Relaxed surfaces of Sc5B8Hg2 (P-3m1)

Miller indices refer to the conventional cell with roughly a = 3.1 Å, c = 21.4 Å. A slab's termination, or an adsorbate's site, needn't be the most stable one. Unless it was free, the lattice is the bulk crystal's, which may come from another functional.

A (0001) slab (8 B, 2 Hg and 5 Sc atoms), relaxed in r2SCAN:
15
Lattice="3.1701 0 0 -1.5851 2.7454 0 0 0 33.6548" pbc="T T F"
Hg 1.585 0.915 7.385
Sc 0 0 9.851
B 1.585 0.915 11.531
B 0 1.83 11.534
Sc 0 0 13.312
B 1.585 0.915 15.068
B 0 1.83 15.068
Sc 0 0 16.827
B 1.585 0.915 18.587
B 0 1.83 18.587
Sc 0 0 20.343
B 1.585 0.915 22.121
B 0 1.83 22.124
Sc 0 0 23.804
Hg 0 1.83 26.27

A (01-13) slab (40 B, 10 Hg and 25 Sc atoms), relaxed in r2SCAN with the first 21 atoms held:
75
Lattice="3.1701 0 0 -1.5851 22.8429 0 0 0 27.6702" pbc="T T F"
B 1.585 3.292 12.347
B 1.585 18.567 12.329
Sc 0 20.564 12.538
Sc 0 5.249 12.571
B 1.585 7.246 12.781
B 1.585 22.521 12.763
B 1.585 0.006 13.617
B 0 7.583 13.631
Sc 0 1.98 13.835
Hg 1.585 14.756 13.802
Sc 0 17.334 13.787
Sc 1.585 9.469 13.884
Hg 0 12.046 13.868
B 1.585 19.219 14.039
B 1.585 3.954 14.053
B 0 4.282 14.908
B 0 19.556 14.89
Sc 1.585 6.239 15.132
Sc 1.585 21.554 15.099
B 1.585 0.668 15.323
B 0 8.236 15.341
Sc 0 3.368 7.523
B 1.585 5.1 7.901
B 1.585 20.788 7.997
Hg 1.585 12.823 8.102
B 0 20.94 8.417
Hg 0 10.044 8.514
Sc 0 15.52 8.462
B 0 5.539 8.565
Sc 0 0.175 8.728
Sc 1.585 7.413 8.692
B 1.585 2.051 9.032
B 1.585 17.048 9.169
B 0 2.346 9.834
B 0 17.458 9.859
Sc 1.585 19.444 9.962
Sc 1.585 4.293 10.106
B 0 6.298 10.237
B 0 21.555 10.199
Hg 0 13.647 10.943
B 1.585 21.865 11.035
B 1.585 6.636 11.071
Hg 1.585 11.041 11.159
Sc 1.585 0.991 11.281
Sc 0 8.505 11.293
Sc 1.585 16.226 11.315
B 0 2.971 11.523
B 0 18.195 11.502
B 0 0.988 16.147
B 1.585 8.608 16.168
Sc 1.585 2.968 16.389
Sc 0 10.577 16.355
Sc 1.585 18.297 16.378
Hg 0 15.761 16.512
B 0 4.937 16.635
B 0 20.166 16.599
Hg 1.585 13.155 16.727
B 1.585 20.505 17.434
B 1.585 5.247 17.472
Sc 0 22.509 17.564
Sc 0 7.358 17.708
B 0 1.613 17.836
B 1.585 9.345 17.811
B 0 9.754 18.501
B 1.585 1.909 18.638
Sc 0 3.784 18.942
Sc 0 19.389 18.978
B 1.585 21.264 19.106
Sc 1.585 11.282 19.209
Hg 1.585 16.758 19.156
B 1.585 5.862 19.254
Hg 0 13.979 19.568
B 0 6.015 19.673
B 0 21.702 19.769
Sc 0 0.591 20.147

A (10-12) slab (32 B, 8 Hg and 20 Sc atoms), relaxed in r2SCAN:
60
Lattice="3.1701 0 0 0 22.0025 0 0 0 25.5407" pbc="T T F"
Sc 0 6.454 7.63
B 1.585 1.268 7.816
Sc 1.585 17.831 8.023
Hg 1.585 11.751 8.083
B 0 1.168 8.241
B 1.585 5.094 8.561
B 0 16.165 8.603
Hg 1.585 8.789 8.713
Sc 1.585 21.137 8.821
B 0 4.798 9.309
B 1.585 15.795 9.29
B 0 19.301 9.361
Sc 1.585 2.836 9.627
Sc 0 13.934 9.56
B 0 0.763 10.077
B 1.585 19.098 10.194
Sc 1.585 6.199 10.608
Sc 0 17.209 10.701
Hg 0 11.034 10.794
B 1.585 0.572 10.941
B 0 4.285 11.025
B 1.585 15.185 11.027
Sc 0 20.625 11.438
B 1.585 4.068 11.903
Hg 0 8.302 11.859
B 0 14.971 11.886
B 1.585 18.67 11.964
Sc 0 2.085 12.263
Sc 1.585 13.102 12.327
B 1.585 0.129 12.704
B 0 18.448 12.836
Sc 0 5.475 13.213
Sc 1.585 16.492 13.277
B 0 14.509 13.638
B 0 21.91 13.576
B 1.585 3.606 13.655
Hg 1.585 10.275 13.681
Sc 1.585 19.954 14.102
B 0 3.392 14.513
B 1.585 14.292 14.516
B 0 18.005 14.6
Hg 1.585 7.543 14.746
Sc 1.585 1.368 14.839
Sc 0 12.378 14.932
B 0 21.481 15.347
B 1.585 17.814 15.464
Sc 0 15.741 15.914
Sc 1.585 4.643 15.981
B 1.585 13.779 16.232
B 1.585 21.278 16.18
B 0 2.782 16.251
Sc 0 19.443 16.719
Hg 0 9.788 16.828
B 1.585 2.412 16.937
B 0 13.483 16.98
B 1.585 17.409 17.299
Sc 0 0.746 17.517
Hg 0 6.826 17.457
B 0 17.309 17.725
Sc 1.585 12.123 17.911

A (11-23) slab (56 B, 14 Hg and 35 Sc atoms), relaxed in r2SCAN:
105
Lattice="5.4908 0 0 2.7454 21.8306 0 0 0 25.7088" pbc="T T F"
Sc 5.489 17.216 7.606
Sc 5.486 5.684 7.729
Hg 6.475 11.341 7.701
B 1.962 4.425 7.985
B 3.517 4.422 7.987
Hg 1.741 8.382 8.019
B 3.561 18.838 8.061
B 7.42 18.835 8.059
Sc 2.745 13.874 8.226
Sc 5.487 20.642 8.178
B 0.797 0.543 8.759
B 4.686 0.544 8.759
Sc 2.736 2.292 8.795
B 4.634 15.271 8.86
B 6.348 15.261 8.854
Hg 3.702 10.969 9.076
Sc 2.746 16.853 9.12
B 4.585 4.146 9.282
B 0.888 4.161 9.287
B 6.387 18.621 9.449
Hg 4.629 8.179 9.494
B 4.594 18.622 9.45
Sc 2.732 5.919 9.595
Sc 2.743 20.339 9.786
Sc 5.489 13.235 9.863
B 1.848 0.276 10.095
B 3.635 0.277 10.095
B 3.673 14.844 10.292
B 7.316 14.829 10.29
Sc 5.483 2.088 10.443
Sc 5.493 16.607 10.69
B 1.822 3.814 10.794
B 3.65 3.824 10.798
Hg 6.354 10.53 10.879
B 3.653 18.313 11.011
B 7.331 18.314 11.011
Sc 5.476 5.514 11.07
Sc 5.49 20.067 11.306
Sc 2.751 12.862 11.43
Hg 1.811 7.864 11.59
B 3.65 21.808 11.652
B 7.327 21.809 11.653
B 4.583 14.474 11.829
B 6.408 14.483 11.831
Sc 2.739 1.747 11.964
Sc 2.749 16.267 12.196
B 0.904 3.517 12.334
B 4.571 3.51 12.335
Hg 3.649 10.191 12.522
B 4.579 18.003 12.537
B 6.405 18.002 12.537
Sc 2.733 5.161 12.683
Sc 2.745 19.759 12.854
Sc 5.504 12.526 13.026
Hg 4.587 7.497 13.187
B 4.576 21.516 13.172
B 6.403 21.515 13.172
B 1.841 14.171 13.375
B 3.665 14.177 13.374
Sc 5.487 1.42 13.513
Sc 5.497 15.94 13.745
B 1.828 3.204 13.878
B 3.654 3.213 13.88
Hg 6.425 9.823 14.118
B 3.655 17.709 14.056
B 7.332 17.71 14.057
Sc 5.486 4.826 14.279
Sc 5.491 19.451 14.403
Sc 2.76 12.174 14.638
B 3.651 21.204 14.698
B 7.329 21.205 14.698
Hg 1.882 7.157 14.83
B 4.586 13.863 14.911
B 6.414 13.873 14.914
Sc 2.743 1.08 15.019
Sc 2.753 15.599 15.265
B 4.563 2.843 15.417
B 0.92 2.859 15.419
B 4.602 17.41 15.614
B 6.388 17.412 15.613
Sc 2.747 4.452 15.846
Sc 2.747 19.179 15.923
Sc 5.504 11.768 16.114
Hg 3.607 9.509 16.214
B 4.595 20.897 16.259
B 6.387 20.896 16.259
B 1.857 13.526 16.422
B 3.651 13.542 16.427
Sc 5.49 0.835 16.589
Hg 4.534 6.718 16.633
B 3.602 2.416 16.849
B 1.888 2.427 16.855
Sc 5.5 15.395 16.914
B 3.55 17.143 16.949
B 7.44 17.145 16.949
Sc 5.492 3.814 17.483
Sc 5.494 18.876 17.531
B 3.561 20.683 17.649
B 7.421 20.68 17.647
Hg 6.495 9.306 17.69
B 4.72 13.266 17.722
B 6.274 13.262 17.724
Hg 1.761 6.346 18.008
Sc 2.75 12.003 17.98
Sc 2.747 0.472 18.103

A (11-22) slab (56 B, 14 Hg and 35 Sc atoms), relaxed in r2SCAN:
105
Lattice="5.4908 0 0 0 21.5409 0 0 0 25.8847" pbc="T T F"
Sc 0.011 6.586 7.531
B 1.983 5.371 7.843
B 3.541 5.357 7.846
Sc 2.743 17.887 7.782
Hg 2.044 9.466 7.902
Hg 3.625 12.119 7.929
B 0.814 19.522 8.181
B 4.673 19.521 8.179
Sc 2.746 21.325 8.233
Sc 5.481 14.596 8.502
Sc 2.749 3.265 8.728
B 0.803 1.528 8.756
B 4.69 1.53 8.756
B 1.884 15.991 9.104
B 3.597 15.985 9.105
B 0.911 5.14 9.154
B 4.606 5.127 9.153
Hg 4.858 9.086 9.241
Sc 5.489 17.582 9.313
Sc 2.774 6.92 9.392
Hg 0.752 11.802 9.467
B 1.848 19.356 9.577
B 3.64 19.353 9.577
Sc 0 21.078 9.856
B 1.853 1.311 10.103
B 3.64 1.31 10.103
Sc 2.737 13.985 10.172
Sc 0.004 3.12 10.391
B 4.564 15.605 10.55
B 0.922 15.62 10.551
B 1.842 4.862 10.675
B 3.667 4.865 10.68
Sc 0.011 6.54 10.891
Sc 2.742 17.391 10.889
B 0.905 19.103 11.15
B 4.582 19.103 11.15
Hg 3.659 11.303 11.225
Hg 1.859 8.925 11.341
Sc 2.746 20.86 11.383
B 0.909 1.067 11.67
B 4.585 1.067 11.67
Sc 0 13.685 11.762
Sc 2.749 2.843 11.921
B 1.83 15.3 12.099
B 3.653 15.306 12.101
B 0.917 4.618 12.229
B 4.581 4.603 12.228
Sc 5.489 17.104 12.405
Sc 2.743 6.281 12.517
B 1.831 18.847 12.685
B 3.656 18.846 12.685
Hg 4.598 8.575 12.844
Sc 0 20.608 12.942
Hg 0.893 11.1 13.041
B 1.835 0.829 13.199
B 3.66 0.828 13.2
Sc 2.748 13.394 13.368
Sc 0.002 2.571 13.48
B 0.91 15.071 13.657
B 4.573 15.057 13.656
B 1.838 4.369 13.784
B 3.661 4.375 13.785
Sc 2.742 16.831 13.964
Sc 0 5.99 14.123
B 0.906 18.608 14.215
B 4.581 18.608 14.215
Hg 3.632 10.75 14.544
Sc 2.745 20.355 14.502
B 0.909 0.572 14.735
B 4.586 0.572 14.735
Hg 1.832 8.372 14.66
Sc 2.749 2.284 14.996
Sc 5.48 13.135 14.994
B 1.824 14.81 15.205
B 3.649 14.813 15.209
B 0.927 4.07 15.335
B 4.569 4.055 15.334
Sc 5.487 16.555 15.494
Sc 2.754 5.69 15.713
B 1.85 18.365 15.782
B 3.637 18.364 15.782
Sc 0 20.138 16.029
B 1.851 0.321 16.308
B 3.643 0.319 16.308
Hg 4.739 7.873 16.418
Sc 2.717 12.755 16.492
Sc 0.002 2.093 16.572
Hg 0.632 10.589 16.644
B 0.884 14.548 16.732
B 4.58 14.535 16.731
B 1.894 3.69 16.78
B 3.607 3.684 16.78
B 0.8 18.145 17.129
B 4.688 18.147 17.129
Sc 2.742 16.41 17.156
Sc 0.01 5.079 17.382
B 0.817 0.154 17.706
B 4.676 0.153 17.704
Sc 2.745 19.89 17.651
Hg 1.866 7.556 17.956
Hg 3.447 10.208 17.982
B 1.95 14.318 18.038
B 3.508 14.304 18.041
Sc 2.748 1.787 18.103
Sc 5.48 13.088 18.354

A (11-20) slab (56 B, 14 Hg and 35 Sc atoms), relaxed in r2SCAN:
105
Lattice="5.4908 0 0 0 21.3064 0 0 0 24.4104" pbc="T T F"
Hg 1.935 9.339 7.143
Hg 3.556 11.968 7.143
Sc 0.01 6.727 7.225
Sc 5.481 14.58 7.225
Sc 0 0 7.431
Sc 0.002 3.517 7.407
Sc 5.489 17.789 7.407
B 1.917 5.311 7.607
B 3.586 5.303 7.611
B 1.905 16.003 7.611
B 3.574 15.995 7.607
B 1.937 1.76 7.682
B 3.557 1.758 7.682
B 1.934 19.548 7.682
B 3.554 19.546 7.682
Hg 4.757 9.314 8.648
Hg 0.733 11.992 8.648
B 4.594 5.321 9.048
Sc 2.762 7.06 8.995
Sc 2.729 14.247 8.995
B 0.897 15.985 9.048
Sc 2.745 0 9.119
B 0.894 1.78 9.057
B 4.599 1.779 9.057
Sc 2.749 3.557 9.084
B 0.907 5.334 9.051
B 4.584 15.972 9.051
Sc 2.742 17.749 9.084
B 0.891 19.527 9.057
B 4.597 19.527 9.057
Hg 1.836 9.476 10.524
Hg 3.655 11.831 10.524
Sc 0 0 10.633
Sc 0.003 3.559 10.626
B 1.831 5.37 10.637
B 3.666 5.374 10.638
Sc 0 7.042 10.572
Sc 0 14.265 10.572
B 1.825 15.932 10.638
B 3.66 15.937 10.637
Sc 5.488 17.747 10.626
B 1.835 1.786 10.655
B 3.659 1.785 10.655
B 1.832 19.521 10.655
B 3.656 19.52 10.655
Sc 2.745 0 12.205
B 0.907 1.79 12.205
B 4.586 1.79 12.205
Sc 2.747 3.574 12.205
B 0.906 5.375 12.205
B 4.587 5.364 12.205
Sc 2.744 7.066 12.205
Hg 4.586 9.402 12.205
Hg 0.905 11.904 12.205
Sc 2.746 14.241 12.205
B 0.904 15.943 12.205
B 4.585 15.931 12.205
Sc 2.744 17.732 12.205
B 0.904 19.516 12.205
B 4.584 19.516 12.205
Sc 0 0 13.778
B 1.835 1.786 13.756
B 3.659 1.785 13.755
Sc 0.003 3.559 13.784
B 1.831 5.37 13.774
B 3.666 5.374 13.773
Sc 0 7.042 13.838
Sc 0 14.265 13.838
B 1.825 15.932 13.773
B 3.66 15.937 13.774
Sc 5.488 17.747 13.784
B 1.832 19.521 13.755
B 3.656 19.52 13.756
Hg 1.836 9.476 13.886
Hg 3.655 11.831 13.886
Sc 2.745 0 15.292
Sc 2.749 3.557 15.327
Sc 2.742 17.749 15.327
B 0.894 1.78 15.353
B 4.599 1.779 15.353
B 0.907 5.334 15.36
B 4.594 5.321 15.363
Sc 2.762 7.06 15.415
Sc 2.729 14.247 15.415
B 0.897 15.985 15.363
B 4.584 15.972 15.36
B 0.891 19.527 15.353
B 4.597 19.527 15.353
Hg 4.757 9.314 15.763
Hg 0.733 11.992 15.763
B 1.937 1.76 16.728
B 3.557 1.758 16.729
B 1.934 19.548 16.729
B 3.554 19.546 16.728
B 1.917 5.311 16.804
B 3.586 5.303 16.799
B 1.905 16.003 16.799
B 3.574 15.995 16.804
Sc 0 0 16.979
Sc 0.002 3.517 17.003
Sc 5.489 17.789 17.003
Sc 0.01 6.727 17.185
Sc 5.481 14.58 17.185
Hg 1.935 9.339 17.268
Hg 3.556 11.968 17.268

A (11-25) slab (56 B, 14 Hg and 35 Sc atoms), relaxed in r2SCAN with the first 40 atoms held:
105
Lattice="5.4908 0 0 2.7454 22.7326 0 0 0 25.0355" pbc="T T F"
Sc 2.745 11.781 10.699
B 4.576 21.069 10.772
B 6.406 21.067 10.771
B 3.661 17.212 11.029
B 7.321 17.214 11.029
Sc 2.745 3.768 11.101
Hg 3.661 8.97 11.345
B 4.576 13.345 11.281
B 6.406 13.352 11.284
Sc 2.745 22.702 11.379
Sc 5.491 18.864 11.643
Hg 4.576 6.026 11.941
Sc 2.745 15.027 11.907
B 1.83 1.645 12.002
B 3.661 1.652 12.005
Sc 5.491 11.229 12.185
B 3.661 20.514 12.257
B 7.321 20.516 12.258
B 4.576 16.662 12.515
B 6.406 16.66 12.514
Sc 5.491 3.215 12.587
Hg 6.406 8.418 12.831
B 1.83 12.792 12.767
B 3.661 12.799 12.769
Sc 5.491 22.149 12.865
Sc 2.745 18.312 13.129
Hg 1.83 5.473 13.427
Sc 5.491 14.474 13.392
B 0.915 1.099 13.491
B 4.576 1.092 13.488
Sc 2.745 10.676 13.671
B 4.576 19.964 13.743
B 6.406 19.962 13.742
B 3.661 16.107 14
B 7.321 16.109 14.001
Sc 2.745 2.662 14.072
Hg 3.661 7.865 14.316
B 4.576 12.239 14.252
B 6.406 12.246 14.255
Sc 2.745 21.597 14.351
Hg 2.084 7.661 7.247
Sc 5.494 16.627 7.523
Sc 2.784 13.272 7.674
B 4.716 3.252 7.849
Sc 2.75 4.584 7.786
B 0.78 3.243 7.858
Hg 3.492 10.317 8.144
B 4.72 22.08 8.12
B 6.26 22.078 8.12
B 3.552 18.16 8.231
B 7.43 18.158 8.229
Sc 5.487 1.016 8.329
B 6.353 14.488 8.445
Hg 4.73 7.185 8.505
B 4.638 14.512 8.459
Sc 5.49 19.89 8.581
Sc 2.749 16.05 8.96
B 1.849 2.795 9.089
B 3.646 2.807 9.094
Sc 5.482 12.361 9.186
B 3.644 21.652 9.311
B 7.338 21.654 9.31
Hg 6.324 9.547 9.638
B 4.596 17.739 9.558
B 6.386 17.737 9.557
Sc 5.488 4.49 9.661
B 1.823 13.886 9.822
B 3.672 13.899 9.829
Sc 2.745 0.609 9.956
Sc 2.745 19.431 10.145
Hg 2.01 6.614 10.267
B 0.906 2.212 10.529
B 4.583 2.202 10.525
Sc 5.493 15.577 10.461
Sc 5.491 17.755 14.574
Sc 2.746 13.897 14.889
B 1.824 0.523 14.955
B 3.664 0.535 14.963
Sc 5.509 9.99 15.114
Hg 4.709 4.863 15.152
B 3.665 19.436 15.205
B 7.316 19.438 15.204
B 4.597 15.593 15.48
B 6.386 15.594 15.479
Sc 5.499 2.045 15.611
B 1.852 11.652 15.692
B 3.644 11.664 15.696
Sc 5.489 21.026 15.83
Sc 2.746 17.326 16.111
Hg 6.37 7.297 16.205
B 3.6 22.619 16.344
B 7.373 22.642 16.356
Sc 5.497 13.422 16.466
Hg 2.021 4.077 16.645
B 4.635 18.848 16.578
B 6.345 18.849 16.578
B 1.941 15.177 16.802
B 3.55 15.175 16.8
B 4.716 11.204 16.928
B 6.271 11.197 16.942
Sc 2.747 9.855 16.976
Sc 2.708 1.109 17.118
Sc 2.744 20.434 17.258
Hg 3.53 6.779 17.354
Sc 5.492 16.74 17.515

A (11-23) slab (56 B, 14 Hg and 35 Sc atoms), relaxed in r2SCAN with the first 38 atoms held:
105
Lattice="5.4908 0 0 2.7454 21.8306 0 0 0 25.4612" pbc="T T F"
Hg 6.406 11.297 10.832
B 1.83 4.475 10.933
B 3.661 4.482 10.935
B 3.661 19.075 10.944
B 7.321 19.077 10.944
Sc 5.491 6.11 11.298
Sc 5.491 20.795 11.328
Sc 2.745 13.649 11.357
B 0.915 0.682 11.711
B 4.576 0.684 11.712
B 4.576 15.277 11.72
B 6.406 15.284 11.722
Hg 1.83 8.462 11.823
Sc 2.745 2.385 12.091
Sc 2.745 17.029 12.111
Hg 3.661 10.952 12.379
B 0.915 4.137 12.482
B 4.576 4.129 12.48
B 4.576 18.731 12.491
B 6.406 18.729 12.491
Sc 2.745 5.765 12.845
Sc 5.491 13.304 12.904
Sc 2.745 20.45 12.875
B 1.83 0.339 13.259
B 3.661 0.337 13.258
B 3.661 14.939 13.269
B 7.321 14.932 13.267
Hg 4.576 8.116 13.37
Sc 5.491 2.039 13.638
Sc 5.491 16.684 13.658
Hg 6.406 10.607 13.926
B 1.83 3.784 14.027
B 3.661 3.791 14.029
B 3.661 18.384 14.038
B 7.321 18.386 14.038
Sc 5.491 5.419 14.392
Sc 5.491 20.104 14.422
Sc 2.745 12.959 14.451
Sc 5.488 3.331 7.497
Sc 5.489 18.056 7.547
Hg 6.514 12.066 7.681
Sc 5.501 6.502 7.909
B 1.912 5.014 7.954
B 3.579 5.011 7.959
B 3.556 19.686 8.03
B 7.424 19.684 8.027
Sc 2.747 14.67 8.13
Sc 5.491 21.542 8.181
Hg 1.776 9.078 8.332
B 0.855 1.442 8.768
B 4.634 1.441 8.767
B 4.63 16.071 8.758
B 6.348 16.06 8.751
Sc 2.745 2.976 8.992
Hg 3.726 11.707 9.028
Sc 2.745 17.662 9.031
B 0.905 4.795 9.402
B 4.583 4.787 9.397
B 4.597 19.43 9.401
B 6.384 19.428 9.401
Sc 2.742 6.462 9.681
Hg 4.584 8.852 9.741
Sc 5.488 14.025 9.754
Sc 2.745 21.172 9.778
B 1.826 1.001 10.18
B 3.664 1.001 10.18
B 3.671 15.632 10.19
B 7.313 15.618 10.188
Sc 5.491 2.76 10.598
Sc 5.491 17.392 10.597
B 0.91 0.005 14.791
B 4.581 0.005 14.79
B 4.58 14.581 14.804
B 6.399 14.592 14.807
Hg 1.811 7.855 14.905
Sc 2.745 1.694 15.206
Sc 2.745 16.285 15.186
B 0.903 3.476 15.552
B 4.588 3.465 15.553
B 4.597 18.053 15.58
B 6.385 18.053 15.58
Sc 2.755 5.178 15.927
Sc 2.746 19.747 15.874
Hg 3.557 10.215 16.042
Sc 5.483 12.446 15.957
B 1.844 14.202 16.304
B 3.639 14.215 16.31
B 4.594 21.443 16.333
B 6.389 21.441 16.333
Hg 4.556 7.428 16.686
Sc 5.49 1.44 16.824
B 3.566 3.199 16.95
Sc 5.492 16.042 16.853
B 3.551 17.741 16.921
B 7.431 17.744 16.921
B 1.924 3.207 16.957
Hg 6.426 9.995 17.546
Sc 5.491 19.466 17.531
Sc 5.487 4.543 17.575
B 4.707 13.898 17.595
B 6.263 13.891 17.598
B 3.522 21.179 17.581
B 7.462 21.178 17.581
Sc 2.737 12.636 17.834
Hg 1.796 7.071 18.098

A (11-22) slab (56 B, 14 Hg and 35 Sc atoms), relaxed in r2SCAN with the first 41 atoms held:
105
Lattice="5.4908 0 0 0 21.5409 0 0 0 25.6868" pbc="T T F"
B 1.83 1.277 10.845
B 3.661 1.275 10.845
Hg 0.915 11.566 10.773
Sc 0 3 11.101
Sc 2.745 13.949 11.128
B 1.83 4.768 11.364
B 3.661 4.775 11.366
B 0.915 15.607 11.375
B 4.576 15.599 11.373
Sc 0 6.425 11.611
Sc 2.745 17.375 11.638
B 0.915 19.098 11.894
B 4.576 19.1 11.894
Hg 1.83 8.809 11.966
Sc 2.745 20.841 12.153
Hg 3.661 11.333 12.341
B 0.915 1.042 12.412
B 4.576 1.044 12.413
Sc 2.745 2.767 12.669
Sc 0 13.716 12.696
B 0.915 4.542 12.933
B 4.576 4.535 12.932
B 1.83 15.366 12.941
B 3.661 15.373 12.942
Sc 2.745 6.192 13.179
Sc 0 17.141 13.205
Hg 4.576 8.576 13.533
B 1.83 18.867 13.462
B 3.661 18.865 13.462
Sc 0 20.608 13.721
Hg 0.915 11.099 13.909
B 1.83 0.81 13.981
B 3.661 0.808 13.98
Sc 0 2.533 14.237
Sc 2.745 13.483 14.264
B 1.83 4.301 14.5
B 3.661 4.309 14.501
B 0.915 15.14 14.51
B 4.576 15.133 14.509
Sc 0 5.959 14.747
Sc 2.745 16.908 14.773
Hg 0.976 12.091 7.543
Sc 0 21.481 7.53
B 1.937 1.614 7.897
B 3.554 1.613 7.896
Sc 0 3.44 7.906
Sc 2.751 14.719 7.858
Sc 0.008 6.648 8.216
B 1.912 5.19 8.371
B 3.58 5.185 8.376
Hg 1.827 9.195 8.44
B 0.834 16.076 8.383
B 4.659 16.083 8.391
Sc 2.746 17.914 8.422
B 0.852 19.659 8.904
B 4.641 19.658 8.904
Hg 3.686 11.837 8.972
Sc 2.746 21.197 9.031
B 0.895 1.491 9.286
B 4.596 1.491 9.286
Sc 2.746 3.219 9.535
Sc 5.484 14.164 9.53
B 0.903 4.992 9.808
B 4.588 4.984 9.802
B 1.843 15.844 9.82
B 3.649 15.857 9.819
Hg 4.623 9.062 9.907
Sc 2.748 6.707 10.01
Sc 0 17.641 10.064
B 1.827 19.307 10.343
B 3.665 19.306 10.344
Sc 0 21.104 10.646
B 0.905 18.635 15.015
B 4.586 18.637 15.014
Hg 1.831 8.404 15.088
Sc 2.745 20.336 15.277
B 0.893 0.596 15.544
B 4.596 0.596 15.543
Sc 2.744 2.354 15.782
Sc 5.487 13.189 15.854
Hg 3.604 10.857 15.967
B 0.901 4.087 16.051
B 4.587 4.075 16.052
B 1.845 14.907 16.065
B 3.647 14.914 16.07
Sc 2.753 5.79 16.324
Sc 0.001 16.618 16.276
B 1.848 18.358 16.584
B 3.644 18.357 16.585
B 1.945 0.392 16.894
B 3.543 0.392 16.893
Hg 4.564 8.091 16.894
Sc 0 20.22 16.926
Sc 5.488 2.1 17.431
B 1.908 3.896 17.49
B 3.581 3.884 17.483
Hg 0.906 10.72 17.458
B 0.838 14.688 17.499
B 4.654 14.694 17.495
Sc 2.742 13.248 17.67
B 0.774 18.192 17.848
B 4.719 18.191 17.848
Sc 2.747 16.466 17.939
Sc 5.484 5.254 18.019
Hg 1.799 7.85 18.333

A (11-24) slab (56 B, 14 Hg and 35 Sc atoms), relaxed in r2SCAN with the first 36 atoms held:
105
Lattice="5.4908 0 0 0 22.2297 0 0 0 25.1805" pbc="T T F"
Hg 0.915 10.981 10.862
B 0.915 0.331 11
B 4.576 0.333 11.001
Sc 0 5.774 10.966
Sc 0 17.062 11.018
Sc 2.745 2.003 11.498
Sc 2.745 13.291 11.549
B 1.83 18.734 11.515
B 3.661 18.732 11.515
Hg 1.83 8.084 11.654
B 0.915 3.723 12.01
B 4.576 3.716 12.008
B 0.915 14.897 12.027
B 4.576 14.89 12.025
Sc 0 20.421 12.017
Hg 3.661 10.529 12.381
Sc 2.745 5.322 12.486
Sc 2.745 16.61 12.537
B 1.83 22.111 12.52
B 3.661 22.109 12.52
Sc 0 1.551 13.017
B 0.915 18.28 13.034
B 4.576 18.282 13.035
Sc 0 12.839 13.069
Hg 4.576 7.632 13.173
B 1.83 3.264 13.527
B 3.661 3.271 13.529
B 1.83 14.438 13.544
B 3.661 14.445 13.547
Sc 2.745 19.969 13.537
Hg 0.915 10.077 13.901
Sc 0 4.87 14.005
B 0.915 21.657 14.039
B 4.576 21.659 14.039
Sc 0 16.158 14.056
Sc 2.745 1.099 14.536
Sc 2.745 21.691 7.538
Sc 0.008 6.313 7.613
B 1.975 5.041 7.76
B 3.533 5.033 7.76
Hg 0.849 11.851 7.762
B 1.968 16.228 7.766
B 3.519 16.211 7.768
Sc 5.489 18.018 7.963
B 0.803 1.085 8.148
B 4.688 1.088 8.15
Hg 1.825 8.95 8.093
Sc 2.745 2.843 8.359
Sc 2.733 14.169 8.443
B 1.889 19.699 8.634
B 3.602 19.703 8.635
B 4.599 4.636 9.023
B 0.902 4.651 9.03
B 0.886 15.851 8.991
B 4.6 15.852 8.996
Sc -0.001 21.213 8.981
Hg 3.712 11.376 9.198
B 1.85 0.751 9.493
B 3.641 0.752 9.493
Sc 2.756 6.378 9.493
Sc 2.745 17.565 9.546
Hg 4.723 8.585 9.601
Sc 0 2.477 9.975
Sc 5.488 13.77 9.978
B 0.916 19.159 10.017
B 4.574 19.162 10.017
B 1.836 4.156 10.493
B 3.659 4.168 10.498
B 1.837 15.343 10.519
B 3.656 15.356 10.521
Sc 2.745 20.892 10.558
B 1.842 17.83 14.547
B 3.652 17.829 14.547
Sc 2.745 12.289 14.582
Hg 1.838 7.259 14.725
B 0.923 2.84 15.034
B 4.567 2.827 15.031
B 0.922 13.99 15.05
B 4.582 13.983 15.048
Sc 0.002 19.491 15.077
Sc 2.748 15.608 15.522
B 1.851 21.231 15.55
B 3.642 21.23 15.549
Sc 2.749 4.408 15.57
Sc 0.001 0.741 16.046
Hg 3.639 9.535 16.074
B 0.901 17.311 16.059
B 4.593 17.312 16.058
Sc 0.026 11.984 16.216
B 1.889 2.318 16.444
B 3.608 2.31 16.439
B 1.869 13.46 16.439
B 3.653 13.465 16.44
Hg 4.519 6.659 16.493
Sc 2.748 19.126 16.666
B 0.806 20.896 16.898
B 4.687 20.894 16.895
Sc 0.006 3.668 17.149
Sc 0.006 15.227 17.108
B 1.975 16.969 17.285
B 3.522 16.966 17.286
Sc 2.748 0.256 17.506
Hg 0.915 9.385 17.493
Hg 1.708 6.309 17.751
Sc 2.751 11.869 17.791
